Relaxed point defects in Al2SiO5 (P-1)

Each is one defect in a periodic cell, named by the atoms that it adds and removes. Nearby atoms may have rearranged, and its site needn't be the most stable one. Unless it was free, the lattice is the bulk crystal's, which may come from another functional.

One interstitial H atom (Al8HO20Si4, net moment 1 μB), relaxed in r2SCAN with the lattice free:
33
Lattice="-1.0806 -0.308 5.4779 7.166 -0.0144 -0.0008 3.8885 7.2344 5.474" pbc="T T T"
O 4.952 0.462 0.367
O 4.408 0.224 2.945
Al 3.616 2.031 2.976
O 3.334 4.004 3.147
Al 6.325 2.698 3.504
O 5.96 4.561 3.499
O 6.892 0.925 3.658
Si 1.212 0.274 3.879
O 2.28 1.5 4.15
O 8.344 5.208 4.144
Si 2.746 4.794 4.443
O 4.713 2.109 4.487
Al 5.308 0.365 4.601
O 3.571 6.17 4.782
O 7.059 3.116 5.204
Al 6.715 4.973 5.2
O 2.909 3.782 5.716
Al 3.258 1.928 5.754
O 6.439 0.765 6.188
Al 4.705 6.574 6.387
Si 7.283 2.163 6.527
O 5.265 4.807 6.478
O 1.662 1.604 6.823
H 8.373 3.639 6.807
O 7.672 5.464 6.817
Si 8.773 6.657 7.095
O 3.083 5.975 7.299
O 4.006 2.359 7.46
Al 3.659 4.208 7.456
O 6.629 2.891 7.841
Al 6.363 4.864 7.998
O 5.583 6.685 8.041
O 5.047 6.452 10.595
